Relaxed point defects in CuIn2IS3 (P1)

Each is one defect in a periodic cell, named by the atoms that it adds and removes. Nearby atoms may have rearranged, and its site needn't be the most stable one. Unless it was free, the lattice is the bulk crystal's, which may come from another functional.

One I vacancy (Cu7I6In14S21, charge +1), relaxed in r2SCAN:
48
Lattice="2.6947 -8.5972 -5.8764 8.6066 2.9831 -5.7908 5.5935 0.2445 11.4873" pbc="T T T"
In 10.891 -2.349 -8.205
S 9.836 -4.317 -7.253
In 6.284 -5.322 -6.186
Cu 8.336 -3.167 -5.969
In 11.615 -5.492 -5.938
S 12.758 -3.971 -4.407
S 7.059 -4.049 -4.283
I 10.028 -1.482 -4.275
S 7.2 1.673 -4.31
I 4.366 -1.594 -4.209
In 13.962 -5.367 -2.787
In 8.319 -5.468 -2.706
In 8.382 0.287 -2.66
S 6.92 -7.098 -1.514
S 10.064 -4.241 -1.48
S 12.747 -1.28 -1.508
S 10.162 1.507 -1.465
S 4.289 -4.373 -1.404
S 1.412 -1.529 -1.394
S 7.053 -1.393 -1.442
S 4.492 1.288 -1.342
Cu 11.079 -5.913 -0.302
Cu 11.223 -0.147 -0.283
Cu 5.41 -5.997 -0.237
In 14.418 -2.554 -0.204
In 8.763 -2.624 -0.146
Cu 5.595 -0.318 -0.118
In 3.119 -2.671 -0.003
S 9.794 -6.812 1.326
S 9.925 -1.045 1.335
I 12.75 -4.205 1.442
I 7.088 -4.326 1.477
S 4.251 -1.136 1.509
I 7.234 1.401 1.531
I 12.913 1.473 1.486
In 11.118 -2.367 2.985
In 5.476 -2.561 3.106
S 7.124 -7.141 4.245
S 9.883 -4.1 4.256
S 7.242 -1.36 4.337
S 12.893 -1.256 4.302
S 9.909 1.582 4.325
Cu 13.931 2.655 5.41
Cu 8.408 -2.922 5.516
In 5.928 0.256 5.674
In 11.607 0.387 5.658
S 7.129 -4.045 7.037
In 8.277 0.432 8.856

One I vacancy (Cu7I6In14S21, charge -1), relaxed in r2SCAN:
48
Lattice="2.6947 -8.5972 -5.8764 8.6066 2.9831 -5.7908 5.5935 0.2445 11.4873" pbc="T T T"
S 10.227 -4.127 -7.523
S 6.825 -7.117 -6.899
Cu 8.524 -3.253 -6.3
In 11.656 -5.428 -6.038
In 5.352 -5.726 -5.284
S 7.212 -4.097 -4.622
S 12.83 -3.953 -4.448
I 10.04 -1.49 -4.306
S 7.209 1.641 -4.297
I 4.323 -1.483 -4.168
In 3.281 -5.736 -3.189
In 8.272 -5.322 -2.818
In 13.968 -5.321 -2.763
In 8.457 0.287 -2.668
S 6.957 -7.044 -1.603
S 4.502 -4.297 -1.465
S 9.995 -4.187 -1.458
S 1.364 -1.534 -1.427
S 7.029 -1.262 -1.382
S 12.762 -1.308 -1.45
S 10.234 1.445 -1.415
Cu 5.468 -5.975 -0.285
Cu 11.075 -5.846 -0.297
In 3.103 -2.775 -0.157
Cu 5.453 -0.175 -0.17
Cu 11.228 -0.222 -0.191
In 8.712 -2.559 -0.101
In 14.476 -2.49 -0.101
S 9.786 -6.787 1.316
S 4.186 -1.212 1.431
S 9.973 -1.138 1.447
I 7.096 -4.294 1.529
I 12.766 -4.247 1.475
I 7.301 1.49 1.51
I 12.923 1.528 1.485
In 5.389 -2.553 3.095
In 11.083 -2.57 3.146
S 7.124 -7.12 4.305
S 7.165 -1.346 4.317
S 12.876 -1.284 4.259
S 9.703 -4.145 4.393
S 9.931 1.629 4.359
Cu 13.942 2.66 5.442
Cu 8.121 -3.032 5.53
In 5.925 0.32 5.634
In 11.631 0.34 5.648
S 7.067 -4.039 7.242
In 8.226 0.528 8.967

One S vacancy (Cu7I7In14S20, charge +2), loosely relaxed in r2SCAN:
48
Lattice="2.6947 -8.5972 -5.8764 8.6066 2.9831 -5.7908 5.5935 0.2445 11.4873" pbc="T T T"
S 9.875 -4.094 -7.307
In 5.968 -5.623 -5.951
In 11.58 -5.314 -6.023
Cu 8.345 -3.073 -5.996
S 7.062 -4.057 -4.417
S 12.77 -3.931 -4.395
S 7.132 1.648 -4.353
I 4.19 -7.258 -4.283
I 4.322 -1.648 -4.214
I 10.056 -1.418 -4.188
In 13.891 -5.458 -2.834
In 8.215 -5.413 -2.741
In 8.339 0.338 -2.657
In 2.67 -5.337 -2.564
S 10.085 -4.3 -1.57
S 6.901 -7.098 -1.525
S 10.121 1.583 -1.465
S 1.384 -1.529 -1.367
S 7.052 -1.361 -1.409
S 4.506 1.291 -1.38
S 4.459 -4.24 -1.344
Cu 10.994 -5.973 -0.307
In 8.834 -2.67 -0.282
Cu 5.418 -5.997 -0.23
In 3.098 -2.671 0
Cu 5.583 -0.307 -0.039
Cu 10.514 0.325 0.26
In 15.184 -3.411 0.367
S 9.743 -6.862 1.34
I 12.656 -4.211 1.316
I 12.825 1.355 1.387
I 7.119 -4.316 1.488
S 9.68 -1.229 1.528
I 7.201 1.525 1.471
S 4.161 -1.079 1.566
In 6.307 -1.805 2.375
In 11.153 -2.45 3.104
S 7.181 -7.194 3.968
S 9.834 -4.204 4.214
S 12.894 -1.203 4.276
S 9.846 1.548 4.313
S 7.348 -1.36 4.484
Cu 8.342 -3.168 5.543
Cu 13.997 2.851 5.522
In 11.523 0.328 5.644
In 5.868 0.233 5.668
S 6.977 -4.153 7.037
In 8.291 0.398 8.866

One S vacancy (Cu7I7In14S20, charge -2), loosely relaxed in r2SCAN:
48
Lattice="2.6947 -8.5972 -5.8764 8.6066 2.9831 -5.7908 5.5935 0.2445 11.4873" pbc="T T T"
S 10.014 -4.291 -7.399
Cu 8.4 -3.069 -6.503
In 6.663 -4.997 -5.967
In 11.503 -5.564 -5.864
Cu 8.599 2.618 -5.905
I 4.431 -7.192 -4.521
S 12.709 -4.012 -4.371
I 9.872 -1.582 -4.331
S 7.276 1.66 -4.317
I 4.481 -1.691 -4.201
In 2.822 -5.68 -2.845
In 13.907 -5.371 -2.72
In 7.584 -4.903 -2.744
In 8.346 0.268 -2.6
S 6.898 -7.221 -1.505
S 4.391 -4.441 -1.382
S 9.966 -4.317 -1.433
S 1.416 -1.557 -1.415
S 12.738 -1.252 -1.444
S 4.564 1.327 -1.42
S 10.124 1.477 -1.406
S 7.07 -1.394 -1.342
Cu 10.988 -5.925 -0.256
Cu 5.38 -6.185 -0.246
Cu 11.204 -0.148 -0.202
In 3.053 -2.834 -0.074
In 8.847 -2.645 -0.125
In 14.439 -2.499 -0.141
Cu 5.512 -0.258 -0.121
S 9.827 -6.928 1.387
S 4.247 -1.307 1.436
S 9.859 -1.012 1.401
I 7.116 -4.353 1.53
I 12.75 -4.133 1.478
I 12.873 1.488 1.548
I 7.022 1.576 1.572
In 5.499 -2.586 3.108
In 10.969 -2.39 3.081
S 12.815 -1.122 4.179
S 7.067 -7.153 4.31
S 9.895 -4.145 4.312
S 7.234 -1.393 4.376
S 9.883 1.582 4.417
Cu 8.31 -3.085 5.498
In 5.908 0.279 5.648
In 11.611 0.391 5.715
S 7.065 -3.992 7.161
In 8.393 0.406 8.947

One S vacancy (Cu7I7In14S20, charge +1, atomic moments summing to 0.7 μB), loosely relaxed in r2SCAN:
48
Lattice="2.6947 -8.5972 -5.8764 8.6066 2.9831 -5.7908 5.5935 0.2445 11.4873" pbc="T T T"
S 9.919 -4.052 -7.32
In 5.937 -5.638 -5.953
In 11.606 -5.28 -6.026
Cu 8.354 -3.07 -6.02
S 7.061 -4.057 -4.448
S 12.772 -3.923 -4.368
S 7.198 1.675 -4.389
I 4.28 -7.241 -4.231
I 4.385 -1.614 -4.21
I 10.07 -1.417 -4.199
In 8.164 -5.423 -2.752
In 13.95 -5.399 -2.787
In 8.337 0.325 -2.672
In 2.676 -5.244 -2.591
S 10.043 -4.314 -1.602
S 6.886 -7.115 -1.515
S 1.451 -1.6 -1.43
S 7.053 -1.365 -1.402
S 4.49 1.299 -1.404
S 10.102 1.556 -1.432
S 4.497 -4.242 -1.326
Cu 10.973 -5.972 -0.32
In 8.797 -2.731 -0.263
Cu 5.452 -5.983 -0.186
Cu 5.539 -0.308 -0.071
In 3.157 -2.652 0.014
Cu 10.455 0.315 0.322
In 15.264 -3.552 0.602
S 9.726 -6.904 1.315
I 12.459 -4.128 1.278
I 12.781 1.336 1.383
I 7.185 1.565 1.435
I 7.12 -4.354 1.509
S 9.583 -1.248 1.554
S 4.179 -1.091 1.6
In 6.491 -1.681 2.226
In 11.093 -2.467 3.13
S 7.2 -7.167 4.021
S 9.789 -4.218 4.246
S 12.861 -1.214 4.268
S 9.86 1.583 4.305
S 7.329 -1.39 4.483
Cu 14.076 2.763 5.413
Cu 8.259 -3.201 5.527
In 5.857 0.186 5.648
In 11.541 0.368 5.635
S 6.941 -4.087 7.072
In 8.299 0.379 8.826

One S vacancy (Cu7I7In14S20, charge -1, atomic moments summing to 0.7 μB), relaxed in r2SCAN:
48
Lattice="2.6947 -8.5972 -5.8764 8.6066 2.9831 -5.7908 5.5935 0.2445 11.4873" pbc="T T T"
S 9.954 -4.326 -7.341
S 7.27 -7.156 -7.206
Cu 8.447 -3.009 -6.426
In 11.532 -5.571 -5.866
Cu 8.586 2.613 -5.902
In 6.615 -5.004 -5.801
I 4.39 -7.223 -4.458
S 12.71 -4.003 -4.379
I 9.915 -1.541 -4.353
S 7.256 1.676 -4.319
I 4.408 -1.608 -4.164
In 7.778 -5.211 -2.878
In 2.758 -5.691 -2.81
In 13.94 -5.351 -2.738
In 8.35 0.275 -2.632
S 9.873 -4.332 -1.553
S 6.902 -7.223 -1.502
S 12.736 -1.256 -1.468
S 4.388 -4.455 -1.408
S 1.441 -1.489 -1.421
S 7.039 -1.405 -1.421
S 10.128 1.469 -1.417
Cu 5.38 -6.18 -0.252
Cu 10.953 -5.892 -0.336
In 8.77 -2.666 -0.171
In 14.433 -2.498 -0.159
Cu 5.54 -0.237 -0.152
Cu 11.2 -0.161 -0.221
In 3.085 -2.797 -0.118
S 9.836 -6.864 1.368
I 12.708 -4.153 1.426
S 4.269 -1.286 1.411
S 9.874 -1.09 1.359
I 12.887 1.496 1.533
I 7.144 -4.36 1.55
I 7.121 1.441 1.599
In 5.488 -2.583 3.092
In 10.986 -2.435 3.068
S 12.777 -1.152 4.238
S 7.088 -7.141 4.305
S 7.23 -1.411 4.381
S 9.88 1.612 4.378
S 9.955 -4.121 4.459
Cu 8.289 -3.075 5.549
In 5.945 0.271 5.677
In 11.567 0.421 5.725
S 7.019 -4.001 7.186
In 8.391 0.531 8.997

One In vacancy (Cu7I7In13S21, charge -3), loosely relaxed in r2SCAN:
48
Lattice="2.6947 -8.5972 -5.8764 8.6066 2.9831 -5.7908 5.5935 0.2445 11.4873" pbc="T T T"
S 9.836 -4.294 -7.395
S 7.152 -7.152 -7.247
In 11.444 -5.348 -6.057
Cu 8.327 -3.396 -6.089
In 5.761 -5.677 -5.787
Cu 8.605 2.721 -5.846
S 7.053 -4.115 -4.368
S 12.729 -3.999 -4.409
I 4.055 -7.18 -4.268
I 10.024 -1.421 -4.313
S 7.238 1.648 -4.348
I 4.36 -1.581 -4.219
In 13.949 -5.353 -2.795
In 8.166 -5.487 -2.688
In 8.481 0.363 -2.665
S 12.748 -1.265 -1.555
S 4.629 -4.271 -1.462
S 9.948 -4.263 -1.467
S 6.901 -7.142 -1.385
S 7.084 -1.254 -1.403
S 1.436 -1.486 -1.33
S 10.178 1.534 -1.343
Cu 11.096 -5.865 -0.287
Cu 11.25 -0.175 -0.269
Cu 5.302 -5.97 -0.238
In 3.26 -2.815 -0.22
In 14.583 -2.358 -0.203
Cu 5.509 -0.18 -0.151
In 8.722 -2.583 -0.128
S 9.853 -6.863 1.338
I 12.768 -4.201 1.338
S 4.211 -1.17 1.424
S 10.004 -1.112 1.374
I 7.179 -4.277 1.589
I 7.218 1.412 1.614
I 12.958 1.454 1.569
In 11.196 -2.511 3.025
In 5.413 -2.506 3.061
S 7.074 -7.132 4.241
S 9.813 -4.098 4.272
S 7.22 -1.33 4.276
S 12.901 -1.337 4.347
S 9.937 1.584 4.363
Cu 8.145 -3.093 5.43
In 5.959 0.219 5.705
In 11.649 0.332 5.664
S 7.07 -3.987 7.142
In 8.333 0.406 8.929

One In vacancy (Cu7I7In13S21, charge -2, atomic moments summing to 0.8 μB), loosely relaxed in r2SCAN:
48
Lattice="2.6947 -8.5972 -5.8764 8.6066 2.9831 -5.7908 5.5935 0.2445 11.4873" pbc="T T T"
S 9.834 -4.292 -7.39
S 7.137 -7.138 -7.239
In 11.449 -5.356 -6.056
Cu 8.33 -3.389 -6.088
Cu 8.614 2.711 -5.855
In 5.754 -5.668 -5.781
S 7.048 -4.101 -4.375
S 12.769 -4.021 -4.421
I 4.009 -7.148 -4.267
I 10.05 -1.438 -4.299
S 7.252 1.647 -4.347
I 4.365 -1.582 -4.197
In 13.957 -5.374 -2.783
In 8.196 -5.466 -2.71
In 8.488 0.347 -2.669
S 4.584 -4.3 -1.484
S 9.966 -4.248 -1.473
S 12.759 -1.244 -1.521
S 6.913 -7.122 -1.413
S 7.073 -1.255 -1.411
S 10.182 1.533 -1.351
S 1.436 -1.495 -1.339
Cu 11.096 -5.86 -0.296
Cu 11.239 -0.165 -0.254
Cu 5.31 -5.964 -0.246
In 3.254 -2.822 -0.211
In 14.521 -2.43 -0.209
Cu 5.507 -0.173 -0.155
In 8.719 -2.578 -0.141
S 9.858 -6.848 1.338
I 12.767 -4.192 1.361
S 4.205 -1.162 1.419
S 9.981 -1.099 1.375
I 7.167 -4.274 1.578
I 7.22 1.41 1.612
I 12.991 1.434 1.554
In 5.414 -2.507 3.04
In 11.184 -2.466 3.027
S 7.087 -7.138 4.241
S 9.801 -4.071 4.269
S 7.219 -1.356 4.305
S 12.907 -1.323 4.346
S 9.94 1.579 4.367
Cu 8.121 -3.108 5.469
In 5.955 0.248 5.707
In 11.653 0.335 5.676
S 7.121 -4.056 7.135
In 8.326 0.413 8.932

One interstitial I atom (Cu7I8In14S21, charge +1), loosely relaxed in r2SCAN:
50
Lattice="2.6947 -8.5972 -5.8764 8.6066 2.9831 -5.7908 5.5935 0.2445 11.4873" pbc="T T T"
S 9.777 -4.161 -7.309
In 6.293 -5.314 -6.145
Cu 8.319 -3.031 -6.03
In 11.346 -5.372 -5.847
I 4.1 -6.741 -4.885
S 12.723 -3.935 -4.461
S 7.127 -3.919 -4.328
I 10.091 -1.408 -4.262
S 7.142 1.616 -4.349
I 4.358 -1.576 -4.241
In 13.869 -5.355 -2.827
In 2.5 -5.403 -2.689
In 8.309 -5.309 -2.687
In 8.159 0.068 -2.747
S 12.78 -1.258 -1.562
S 4.349 -4.358 -1.461
S 10.113 -4.158 -1.476
S 6.973 -1.612 -1.452
S 4.646 1.412 -1.477
S 7.028 -6.973 -1.446
S 1.444 -1.46 -1.429
S 9.764 1.078 -0.978
Cu 11.086 -5.852 -0.3
Cu 5.631 -0.253 -0.281
Cu 5.413 -5.957 -0.239
In 14.469 -2.498 -0.241
In 3.133 -2.682 -0.105
In 8.754 -2.659 -0.078
Cu 11.368 -0.322 -0.127
S 9.853 -6.771 1.353
I 12.793 -4.15 1.393
S 4.424 -1.21 1.352
S 9.882 -1.045 1.393
I 12.872 1.561 1.407
I 7.137 -4.38 1.545
I 7.098 1.439 1.579
In 11.212 -2.319 2.971
In 5.548 -2.543 3.073
I 1.668 -0.201 3.055
S 7.043 -7.192 4.208
S 9.945 -3.98 4.218
S 12.936 -1.119 4.239
S 7.283 -1.324 4.316
S 9.825 1.592 4.269
Cu 13.929 2.646 5.416
Cu 8.347 -2.972 5.489
In 11.522 0.394 5.584
In 6.022 0.315 5.671
S 6.957 -3.865 7.044
In 8.377 0.487 8.871

One interstitial I atom (Cu7I8In14S21, charge -1), loosely relaxed in r2SCAN:
50
Lattice="2.6947 -8.5972 -5.8764 8.6066 2.9831 -5.7908 5.5935 0.2445 11.4873" pbc="T T T"
S 9.746 -4.222 -7.138
S 6.925 -7.205 -6.792
In 11.478 -5.527 -5.958
Cu 8.334 -3.09 -5.773
In 5.617 -5.492 -5.667
S 8.824 0.978 -5.113
S 12.754 -4.029 -4.487
S 6.932 -4.016 -4.238
I 4.04 -7.273 -4.119
I 10.14 -1.978 -3.959
I 6.113 1.731 -3.499
In 13.961 -5.314 -2.838
In 8.15 -5.431 -2.676
In 8.488 0.132 -2.729
In 2.445 -5.498 -2.561
S 6.862 -7.109 -1.445
S 9.928 -4.33 -1.39
S 7.016 -1.369 -1.369
S 12.674 -1.251 -1.43
S 10.098 1.447 -1.376
S 4.137 -4.274 -1.298
Cu 11.179 -5.976 -0.398
Cu 5.336 -5.912 -0.278
In 14.439 -2.446 -0.173
Cu 11.13 -0.185 -0.152
In 8.698 -2.63 -0.073
Cu 5.468 -0.38 -0.099
In 2.599 -2.725 -0.023
S 9.884 -6.746 1.276
I 12.442 -3.92 1.253
S 4.05 -1.262 1.416
I 12.847 1.497 1.448
I 6.987 -4.308 1.514
S 9.79 -1.037 1.463
I 7.138 1.427 1.626
In 5.271 -2.534 3.073
In 10.97 -2.345 3.178
S 7.08 -7.007 4.16
S 9.654 -4.111 4.288
S 7.073 -1.359 4.297
S 12.924 -1.367 4.279
S 10.087 1.58 4.313
Cu 8.174 -2.934 5.562
In 11.995 0.521 5.576
In 5.936 0.305 5.712
I 9.943 -1.336 6.96
S 6.928 -3.925 7.18
In 8.622 0.578 8.699
S 7.19 -1.202 9.481
Cu 5.634 -0.097 10.683

One interstitial S atom (Cu7I7In14S22, charge -2), loosely relaxed in r2SCAN:
50
Lattice="2.6947 -8.5972 -5.8764 8.6066 2.9831 -5.7908 5.5935 0.2445 11.4873" pbc="T T T"
S 9.795 -4.314 -7.206
S 7.292 -7.032 -6.804
In 11.518 -5.567 -5.965
Cu 8.395 -3.16 -5.824
In 5.785 -5.526 -5.687
S 8.761 1.105 -5.25
S 12.77 -4.048 -4.493
I 4.159 -7.264 -4.15
S 7.044 -4.036 -4.202
I 10.084 -1.856 -4.043
S 5.971 1.147 -3.666
In 14.059 -5.308 -2.863
In 8.219 0.237 -2.85
In 8.289 -5.444 -2.654
In 2.483 -5.55 -2.586
S 1.897 -1.125 -1.962
S 12.674 -1.315 -1.48
S 7 -7.09 -1.372
S 10.06 -4.271 -1.406
S 9.998 1.354 -1.444
S 4.133 -4.288 -1.309
S 7.027 -1.399 -1.333
Cu 11.283 -5.935 -0.43
Cu 5.357 -5.918 -0.284
In 14.447 -2.468 -0.212
Cu 11.101 -0.251 -0.25
In 2.589 -2.65 -0.081
In 8.758 -2.618 -0.11
Cu 5.505 -0.34 -0.08
S 10.115 -6.828 1.271
I 12.782 -4.147 1.374
S 4.076 -1.259 1.406
I 12.954 1.503 1.431
I 7.033 -4.319 1.471
S 9.942 -1.142 1.467
I 7.298 1.383 1.718
In 5.268 -2.573 3.04
In 11.135 -2.514 3.126
S 7.147 -6.918 4.073
S 9.786 -4.288 4.185
S 12.999 -1.396 4.249
S 7.103 -1.481 4.267
S 10.171 1.59 4.264
Cu 8.226 -3.142 5.406
In 11.967 0.425 5.595
In 6.118 0.266 5.728
I 9.92 -1.604 6.745
S 6.989 -3.981 7.129
In 9.195 0.629 8.563
Cu 5.848 0.137 10.677

One interstitial S atom (Cu7I7In14S22, charge -1, atomic moments summing to 0.8 μB), loosely relaxed in r2SCAN:
50
Lattice="2.6947 -8.5972 -5.8764 8.6066 2.9831 -5.7908 5.5935 0.2445 11.4873" pbc="T T T"
S 9.776 -4.309 -7.203
S 7.318 -7.035 -6.844
In 11.499 -5.559 -5.962
Cu 8.385 -3.163 -5.811
In 5.792 -5.546 -5.703
S 8.858 1.035 -5.335
S 12.73 -4.014 -4.49
I 4.159 -7.283 -4.162
S 7.028 -4.056 -4.205
I 10.006 -1.842 -4.014
S 6.08 1.198 -3.704
In 14.003 -5.317 -2.885
In 8.224 0.228 -2.797
In 8.283 -5.456 -2.659
In 2.475 -5.566 -2.592
S 1.92 -1.124 -1.984
S 12.666 -1.294 -1.483
S 10 1.386 -1.456
S 6.983 -7.086 -1.37
S 10.063 -4.279 -1.413
S 4.147 -4.301 -1.335
S 7.017 -1.432 -1.322
Cu 11.285 -5.935 -0.433
Cu 5.355 -5.915 -0.271
Cu 11.097 -0.217 -0.252
In 14.413 -2.434 -0.185
In 2.687 -2.659 -0.112
In 8.75 -2.639 -0.091
Cu 5.507 -0.337 -0.081
S 10.109 -6.81 1.264
I 12.774 -4.145 1.372
S 4.091 -1.257 1.413
I 12.937 1.518 1.433
I 7.042 -4.351 1.499
S 9.94 -1.136 1.453
I 7.291 1.374 1.709
In 5.304 -2.576 3.037
In 11.121 -2.511 3.111
S 7.081 -6.992 4.154
S 9.776 -4.256 4.222
S 7.12 -1.452 4.263
S 12.984 -1.411 4.256
S 10.153 1.563 4.263
Cu 8.23 -3.097 5.436
In 11.964 0.407 5.581
In 6.1 0.273 5.717
I 9.91 -1.585 6.833
S 6.993 -3.968 7.14
In 9.218 0.685 8.53
Cu 5.874 0.089 10.655

One interstitial Cu atom (Cu8I7In14S21, charge +1), relaxed in r2SCAN:
50
Lattice="2.6947 -8.5972 -5.8764 8.6066 2.9831 -5.7908 5.5935 0.2445 11.4873" pbc="T T T"
S 7.175 -7.186 -7.241
S 9.889 -4.183 -7.225
In 11.593 -5.474 -5.979
In 5.877 -5.584 -5.872
Cu 8.386 -3.069 -5.94
S 12.777 -3.94 -4.473
I 4.267 -7.31 -4.257
S 7.133 -4.097 -4.309
I 10.071 -1.481 -4.295
S 7.193 1.65 -4.32
In 13.951 -5.28 -2.788
In 2.616 -5.539 -2.712
In 8.36 -5.525 -2.681
Cu 5.894 -3.046 -2.68
In 8.389 0.249 -2.717
S 6.949 -7.137 -1.506
S 10.072 -4.223 -1.504
S 12.723 -1.276 -1.479
S 4.417 -4.3 -1.445
S 1.383 -1.487 -1.417
S 7.014 -1.44 -1.444
S 10.118 1.443 -1.439
Cu 11.099 -5.869 -0.297
Cu 5.506 -5.961 -0.239
In 14.429 -2.494 -0.166
Cu 5.502 -0.257 -0.201
Cu 11.194 -0.178 -0.232
In 3.083 -2.664 -0.079
In 8.768 -2.674 -0.105
S 9.811 -6.812 1.303
S 9.923 -1.115 1.385
I 7.093 -4.361 1.502
I 12.774 -4.211 1.451
S 4.282 -1.197 1.453
I 7.236 1.381 1.489
I 12.865 1.499 1.51
In 11.134 -2.461 3.044
In 5.45 -2.581 3.109
S 7.109 -7.102 4.278
S 9.797 -4.12 4.292
S 7.218 -1.362 4.312
S 12.887 -1.264 4.303
S 9.909 1.64 4.296
Cu 8.225 -3.039 5.483
In 11.641 0.435 5.566
Cu 14.062 2.823 5.551
In 5.934 0.214 5.709
S 7.001 -3.938 7.144
I 9.89 -1.266 7.188
In 8.269 0.501 8.909

One interstitial In atom (Cu7I7In15S21, charge +3), loosely relaxed in r2SCAN:
50
Lattice="2.6947 -8.5972 -5.8764 8.6066 2.9831 -5.7908 5.5935 0.2445 11.4873" pbc="T T T"
In 8.625 -5.879 -8.571
S 9.887 -4.264 -7.154
Cu 8.279 -3.108 -5.947
Cu 8.556 2.625 -5.889
In 11.67 -5.664 -5.837
In 5.77 -5.518 -5.814
S 12.746 -4.022 -4.408
I 4.266 -7.403 -4.284
S 7.069 -4.116 -4.339
I 10.076 -1.6 -4.339
S 7.377 1.472 -4.282
I 4.389 -1.641 -4.156
In 2.671 -5.574 -2.782
In 13.986 -5.372 -2.771
In 8.236 -5.541 -2.707
In 8.627 0.025 -2.545
S 12.755 -1.25 -1.554
S 6.889 -7.215 -1.534
S 10.016 -4.313 -1.533
S 7.071 -1.486 -1.459
S 10.255 1.48 -1.466
S 4.375 -4.46 -1.444
S 1.373 -1.56 -1.369
S 4.424 1.32 -1.296
Cu 10.978 -6.019 -0.377
In 14.598 -2.356 -0.384
Cu 5.427 -6.1 -0.236
Cu 11.299 -0.14 -0.226
In 3.124 -2.801 -0.124
In 8.731 -2.765 -0.101
Cu 5.663 -0.345 -0.145
S 9.774 -6.846 1.313
I 12.642 -4.079 1.272
S 9.938 -1.13 1.293
S 4.255 -1.228 1.372
I 7.052 -4.421 1.477
I 7.201 1.298 1.52
I 12.906 1.444 1.53
In 5.482 -2.545 3.028
In 10.952 -2.328 3.147
S 9.729 -4.167 4.234
S 7.145 -7.169 4.278
S 7.238 -1.392 4.32
S 12.862 -1.275 4.285
S 9.923 1.575 4.345
Cu 8.199 -3.084 5.506
In 11.531 0.289 5.64
In 5.902 0.194 5.667
S 6.967 -3.96 7.175
In 8.207 0.312 8.777

One interstitial In atom (Cu7I7In15S21, charge +1), relaxed in r2SCAN:
50
Lattice="2.6947 -8.5972 -5.8764 8.6066 2.9831 -5.7908 5.5935 0.2445 11.4873" pbc="T T T"
S 9.929 -4.399 -7.325
Cu 8.399 -3.186 -6.253
In 5.877 -5.644 -6.129
In 11.598 -5.487 -5.854
S 7.25 -4.265 -4.679
I 4.308 -7.273 -4.339
S 12.745 -3.958 -4.329
S 7.214 1.701 -4.284
I 4.438 -1.691 -4.211
I 9.928 -1.502 -4.149
In 2.522 -5.666 -2.78
In 13.949 -5.353 -2.716
In 8.324 -5.402 -2.586
In 8.488 0.454 -2.625
In 6.287 -3.395 -2.184
S 6.956 -7.157 -1.479
S 12.723 -1.26 -1.489
S 4.5 1.27 -1.471
S 10.194 -4.239 -1.413
S 1.327 -1.551 -1.386
S 10.254 1.582 -1.372
S 4.081 -4.502 -1.198
S 7.207 -1.083 -1.144
Cu 5.464 -6.11 -0.171
Cu 11.154 -5.904 -0.204
In 14.41 -2.504 -0.198
Cu 11.285 -0.092 -0.201
In 8.945 -2.608 -0.056
Cu 5.438 -0.176 -0.033
In 2.908 -2.701 0.087
S 9.843 -6.882 1.35
I 7.096 -4.306 1.444
S 10.013 -1.009 1.437
I 12.8 -4.187 1.481
S 4.223 -1.228 1.516
I 12.915 1.496 1.554
I 7.249 1.425 1.654
In 5.49 -2.58 3.131
In 11.182 -2.397 3.065
S 9.768 -4.091 4.17
S 7.11 -7.098 4.267
S 7.244 -1.368 4.347
S 12.972 -1.201 4.256
S 9.953 1.561 4.407
Cu 8.24 -3.085 5.47
Cu 14.074 2.862 5.573
In 5.933 0.213 5.718
In 11.726 0.392 5.657
S 6.998 -3.962 7.121
In 8.287 0.32 8.868

One interstitial In atom (Cu7I7In15S21, charge +2, atomic moments summing to 0.7 μB), relaxed in r2SCAN:
50
Lattice="2.6947 -8.5972 -5.8764 8.6066 2.9831 -5.7908 5.5935 0.2445 11.4873" pbc="T T T"
S 9.891 -4.357 -7.254
Cu 8.459 -3.097 -6.081
In 5.847 -5.659 -6.001
In 11.627 -5.489 -5.89
S 7.321 -4.278 -4.529
S 12.752 -3.946 -4.364
I 4.293 -7.298 -4.269
S 7.208 1.7 -4.268
I 10.008 -1.5 -4.176
In 2.489 -5.653 -2.757
In 13.965 -5.317 -2.737
In 8.512 0.411 -2.67
In 8.432 -5.58 -2.625
In 6.1 -3.211 -2.458
S 6.948 -7.149 -1.477
S 10.133 -4.239 -1.463
S 12.721 -1.292 -1.497
S 1.334 -1.534 -1.395
S 4.492 1.324 -1.407
S 10.25 1.522 -1.367
S 4.153 -4.469 -1.251
S 7.181 -1.173 -1.211
Cu 5.496 -6.067 -0.16
Cu 11.147 -5.876 -0.236
In 14.413 -2.509 -0.189
Cu 11.279 -0.15 -0.193
In 8.893 -2.675 -0.024
Cu 5.471 -0.188 -0.049
In 2.946 -2.666 0.055
S 9.834 -6.855 1.322
S 9.997 -1.071 1.429
I 7.095 -4.336 1.464
I 12.799 -4.217 1.475
S 4.243 -1.221 1.513
I 7.305 1.321 1.584
I 12.887 1.487 1.554
In 5.474 -2.596 3.136
In 11.199 -2.432 3.065
S 7.127 -7.094 4.274
S 9.804 -4.093 4.251
S 7.235 -1.376 4.341
S 12.967 -1.232 4.3
S 9.949 1.599 4.368
Cu 8.225 -3.08 5.481
In 11.745 0.46 5.593
Cu 14.059 2.843 5.571
In 5.925 0.185 5.739
S 6.985 -3.954 7.132
I 9.96 -1.333 7.22
In 8.236 0.431 8.931
